Relaxed structures: Fm-3m ThSe(100) on F-43m NbFeSb(100)

2 cells of ThSe(100) on 2 of NbFeSb(100), with [010] along [001]; the film is strained by −0.3% and −0.3% in the plane and +0.3% along its normal. The learned potential PET-MAD placed the film on the substrate, for up to three pairs of terminations. DFT then relaxed up to 6 Å on each side of the interface, with the rest of the substrate held and the rest of the film rigid, and the same atoms of each slab alone.

The interface (16 Fe, 16 Nb, 16 Sb, 8 Se and 8 Th atoms), relaxed in r2SCAN+rVV10:
64
Lattice="4.1792 4.1792 0 -4.1792 4.1792 0 0 0 48" pbc="T T F"
Fe 2.088 4.177 6.916
Sb -3.957 4.183 7.917
Sb -0.227 4.181 7.916
Nb 2.089 2.289 8.233
Nb 2.086 6.068 8.236
Fe -0.003 2.09 9.595
Fe 0 6.269 9.596
Nb -4.173 4.179 11.007
Nb -0.007 4.179 11.009
Sb 2.089 2.095 11.093
Sb 2.09 6.265 11.095
Fe -2.09 4.179 12.533
Fe 2.09 4.179 12.533
Sb 0 0 14.01
Nb -2.09 2.09 14.01
Nb 2.09 2.09 14.01
Sb 0 4.179 14.01
Fe 0 2.09 15.488
Fe 0 6.269 15.488
Nb 0 0 16.965
Sb -2.09 2.09 16.965
Sb 2.09 2.09 16.965
Nb 0 4.179 16.965
Fe -2.09 4.179 18.443
Fe 2.09 4.179 18.443
Sb 0 0 19.921
Nb -2.09 2.09 19.921
Nb 2.09 2.09 19.921
Sb 0 4.179 19.921
Fe 0 2.09 21.398
Fe 0 6.269 21.398
Nb 0 0 22.876
Sb -2.09 2.09 22.876
Sb 2.09 2.09 22.876
Nb 0 4.179 22.876
Fe -2.09 4.179 24.353
Fe 2.09 4.179 24.353
Sb 0 0.001 25.835
Nb 2.09 2.093 25.822
Sb 0 4.18 25.835
Nb 2.09 6.266 25.822
Fe 0 2.09 27.298
Fe 0 6.269 27.297
Sb 2.09 2.174 28.766
Nb -4.153 4.183 28.812
Nb -0.027 4.184 28.811
Sb 2.089 6.192 28.766
Fe -2.09 4.183 30.04
Se -4.146 4.186 31.575
Se -0.032 4.178 31.575
Th 2.095 2.124 32.006
Th 2.086 6.239 32.006
Th -4.167 4.172 34.609
Th -0.004 4.185 34.609
Se 2.088 2.1 35.022
Se 2.099 6.259 35.023
Se 0.006 4.171 37.641
Se 0.006 8.351 37.641
Th -2.085 6.261 38.018
Th 2.094 6.261 38.018
Th 0.012 4.134 40.501
Th 0.012 8.313 40.501
Se -2.078 6.225 41.118
Se 2.101 6.225 41.118

The strained slab of Fm-3m ThSe(100) alone (8 Se and 8 Th atoms), relaxed in r2SCAN+rVV10:
16
Lattice="4.1792 4.1792 0 -4.1792 4.1792 0 0 0 23.04" pbc="T T F"
Se 0.014 0.036 6.733
Se 0.014 4.215 6.733
Th -2.075 2.126 7.364
Th 2.103 2.127 7.364
Th 0.011 0.04 9.854
Th 0.009 4.217 9.854
Se -2.08 2.128 10.269
Se 2.101 2.13 10.269
Se 0.012 0.043 12.893
Se 0.012 4.222 12.893
Th -2.079 2.132 13.27
Th 2.1 2.132 13.27
Th -4.161 4.184 15.753
Th 0.018 4.184 15.753
Se -2.072 2.097 16.37
Se -2.072 6.276 16.37
